Relaxed structures: Fm-3m BaTe(100) on Aea2 Si2CN4(100)

4 cells of BaTe(100) on 3 of Si2CN4(100), with [01-1] along [01-3]; the film is strained by +3.3% and −0.7% in the plane and −0.1% along its normal. The learned potential PET-MAD placed the film on the substrate, for up to three pairs of terminations. DFT then relaxed up to 6 Å on each side of the interface, with the rest of the substrate held and the rest of the film rigid, and the same atoms of each slab alone.

The interface (24 Ba, 21 C, 84 N, 42 Si and 24 Te atoms), relaxed in r2SCAN+rVV10:
195
Lattice="7.2527 6.9684 0 -7.2527 6.9684 0 0 0 51.2" pbc="T T F"
N -0.733 2.68 6.815
N -3.151 9.649 6.815
N 1.685 9.649 6.815
N -5.366 7.804 7.24
N -0.531 7.804 7.24
N 4.304 7.804 7.24
Si -2.223 2.332 7.308
N -4.987 5.424 7.301
N -0.152 5.425 7.301
N 4.683 5.424 7.301
C -5.122 6.603 7.271
C -0.287 6.603 7.271
C 4.548 6.603 7.271
Si -4.64 9.3 7.308
Si 0.195 9.3 7.308
Si -0.022 3.79 7.831
Si -2.439 10.758 7.831
Si 2.396 10.758 7.831
N -3.172 3.497 8.107
N 1.663 3.497 8.107
N -0.755 10.465 8.107
N -0.738 3.741 9.446
N -3.155 10.709 9.446
N 1.68 10.709 9.446
Si -2.417 4.102 9.565
Si 2.419 4.102 9.565
Si 0.001 11.07 9.565
N -2.688 5.763 9.748
N 2.147 5.763 9.748
N -0.27 12.732 9.748
C -2.635 6.93 10.048
C 2.201 6.93 10.048
C 7.036 6.93 10.048
N -0.228 1.131 10.334
N -2.646 8.1 10.334
N 2.189 8.1 10.334
Si 0.004 2.788 10.674
Si -2.413 9.756 10.674
Si 2.422 9.756 10.674
N -3.163 3.189 10.833
N 1.672 3.189 10.833
N -0.746 10.158 10.833
N -0.737 3.167 12.184
N -3.154 10.136 12.184
N 1.681 10.136 12.184
Si -2.412 2.816 12.339
Si 2.423 2.816 12.339
Si 0.005 9.784 12.339
N -5.109 8.164 12.723
N -0.274 8.164 12.723
N 4.561 8.164 12.723
C -5.077 6.968 12.864
C -0.242 6.968 12.864
C 4.593 6.968 12.864
N -5.109 5.772 13.006
N -0.274 5.772 13.006
N 4.561 5.772 13.006
Si 0.005 4.153 13.39
Si -2.412 11.121 13.39
Si 2.423 11.121 13.39
N -3.154 3.801 13.544
N 1.681 3.801 13.544
N -0.737 10.769 13.544
N -0.737 3.801 14.908
N -3.154 10.769 14.908
N 1.681 10.769 14.908
Si -2.412 4.153 15.062
Si 2.423 4.153 15.062
Si 0.005 11.121 15.062
N -2.692 5.772 15.447
N 2.144 5.772 15.447
N -0.274 12.741 15.447
C -2.66 6.968 15.588
C 2.175 6.968 15.588
C 7.01 6.968 15.588
N -0.274 1.196 15.729
N -2.692 8.164 15.729
N 2.144 8.164 15.729
Si 0.005 2.816 16.113
Si -2.412 9.784 16.113
Si 2.423 9.784 16.113
N -3.154 3.167 16.268
N 1.681 3.167 16.268
N -0.737 10.136 16.268
N -0.737 3.167 17.631
N -3.154 10.136 17.631
N 1.681 10.136 17.631
Si -2.412 2.816 17.785
Si 2.423 2.816 17.785
Si 0.005 9.784 17.785
N -5.109 8.164 18.17
N -0.274 8.164 18.17
N 4.561 8.164 18.17
C -5.077 6.968 18.311
C -0.242 6.968 18.311
C 4.593 6.968 18.311
N -5.109 5.772 18.452
N -0.274 5.772 18.452
N 4.561 5.772 18.452
Si 0.005 4.153 18.837
Si -2.412 11.121 18.837
Si 2.423 11.121 18.837
N -3.154 3.801 18.991
N 1.681 3.801 18.991
N -0.737 10.769 18.991
N 1.66 10.746 20.3
N -0.734 3.778 20.381
N -3.155 10.774 20.378
Si 2.415 4.117 20.527
Si -2.383 4.251 20.489
Si -0.008 11.119 20.505
N -2.568 5.899 20.738
N 2.571 8.113 20.732
C 2.35 6.926 20.825
N 2.108 5.756 20.891
N -0.283 12.749 20.885
C 7.027 6.969 21.087
C -2.649 7.061 21.053
N -0.23 1.19 21.287
Si 2.46 9.654 21.342
N -2.784 8.213 21.364
N -0.725 10.07 21.648
Si 0.018 2.833 21.654
Si -2.417 9.854 21.658
N 1.701 3.196 21.782
N -3.251 3.431 21.801
N 1.754 9.971 22.848
N -4.922 5.835 23.041
Si 0.101 9.724 23.142
N -0.78 3.203 23.156
Si -4.381 4.274 23.233
N -3.083 10.312 23.22
C -4.872 7.03 23.313
Si -2.436 2.83 23.385
Si 2.454 2.957 23.367
N -0.129 8.023 23.423
N 4.602 8.095 23.506
N -4.88 8.194 23.569
C -0.226 6.889 23.808
C 4.762 6.954 23.871
N -0.443 5.777 24.267
N 4.92 5.841 24.334
N -0.389 10.736 24.336
N -3.347 3.789 24.422
Si 0.003 4.106 24.446
Si -2.001 11.101 24.404
N 1.622 3.765 24.552
Ba 1.824 10.487 26.458
Te -1.224 3.509 26.718
Ba -1.655 6.936 26.767
Te -5.263 6.935 27.003
Ba 5.633 7.023 26.959
Te 2.019 7.088 26.983
Te -1.936 10.49 26.959
Ba 2.054 3.505 27.166
Te -1.627 7.032 30.314
Te 2.002 10.513 30.315
Ba -1.625 3.562 30.426
Ba -5.238 6.993 30.403
Te 5.629 7.041 30.399
Ba 1.989 7.062 30.379
Ba -1.606 10.517 30.479
Te 1.994 3.546 30.559
Te -1.626 3.549 33.913
Ba 2.001 3.549 33.913
Te -5.252 7.033 33.913
Ba -1.626 7.033 33.913
Te 2.001 7.033 33.913
Ba 5.627 7.033 33.913
Te -1.626 10.517 33.913
Ba 2.001 10.517 33.913
Ba -1.626 3.549 37.42
Te 2.001 3.549 37.42
Ba -5.252 7.033 37.42
Te -1.626 7.033 37.42
Ba 2.001 7.033 37.42
Te 5.627 7.033 37.42
Ba -1.626 10.517 37.42
Te 2.001 10.517 37.42
Te -1.626 3.553 40.91
Ba 2.007 3.551 40.934
Te -5.252 7.037 40.91
Ba -1.62 7.036 40.934
Te 2.001 7.037 40.91
Ba 5.633 7.036 40.934
Te -1.626 10.522 40.91
Ba 2.007 10.52 40.934
Ba -1.621 3.55 44.32
Ba -5.247 7.035 44.32
Ba 2.006 7.035 44.32
Ba -1.621 10.519 44.32
Te 2.007 3.553 44.404
Te -1.62 7.037 44.404
Te 5.633 7.037 44.404
Te 2.007 10.521 44.404

The strained slab of Fm-3m BaTe(100) alone (24 Ba and 24 Te atoms), relaxed in r2SCAN+rVV10:
48
Lattice="7.2527 6.9684 0 -7.2527 6.9684 0 0 0 30.72" pbc="T T F"
Te -1.617 3.536 6.624
Te -5.244 7.02 6.624
Te 2.009 7.02 6.624
Te -1.617 10.504 6.624
Ba 2.008 3.534 6.706
Ba -1.618 7.018 6.706
Ba 5.635 7.018 6.706
Ba 2.008 10.502 6.706
Ba -1.62 3.533 10.092
Te 2.008 3.535 10.117
Ba -5.246 7.017 10.092
Te -1.619 7.019 10.117
Ba 2.007 7.017 10.092
Te 5.634 7.019 10.117
Ba -1.62 10.501 10.092
Te 2.008 10.504 10.117
Te -1.62 3.532 13.605
Ba 2.006 3.532 13.605
Te -5.246 7.017 13.605
Ba -1.62 7.017 13.605
Te 2.006 7.017 13.605
Ba 5.633 7.017 13.605
Te -1.62 10.501 13.605
Ba 2.006 10.501 13.605
Ba -1.62 3.532 17.113
Te 2.006 3.532 17.113
Ba -5.246 7.017 17.113
Te -1.62 7.017 17.113
Ba 2.006 7.017 17.113
Te 5.633 7.017 17.113
Ba -1.62 10.501 17.113
Te 2.006 10.501 17.113
Te -1.62 3.537 20.602
Ba 2.012 3.535 20.627
Te -5.247 7.021 20.602
Ba -1.614 7.019 20.627
Te 2.006 7.021 20.602
Ba 5.639 7.019 20.627
Te -1.62 10.505 20.602
Ba 2.012 10.503 20.627
Ba -1.615 3.534 24.013
Ba -5.242 7.018 24.013
Ba 2.011 7.018 24.013
Ba -1.615 10.502 24.013
Te 2.012 3.536 24.096
Te -1.614 7.02 24.096
Te 5.639 7.02 24.096
Te 2.012 10.505 24.096
